Relaxed crystal structures

CdAu2GeTeSe3 (Cm), relaxed in r2SCAN+rVV10:
{"group": "Cm", "cell": {"a": 8.618, "b": 8.385, "c": 7.196, "beta": 125.52}, "sites": [["Au", "4b", 0, 0.2227, 0], ["Cd", "2a", 0.3902, 0, 0.4946], ["Ge", "2a", 0.9182, 0, 0.5119], ["Te", "2a", 0.2898, 0, 0.8004], ["Se", "2a", 0.7912, 0, 0.7325], ["Se", "4b", 0.3451, 0.2718, 0.2703]]}
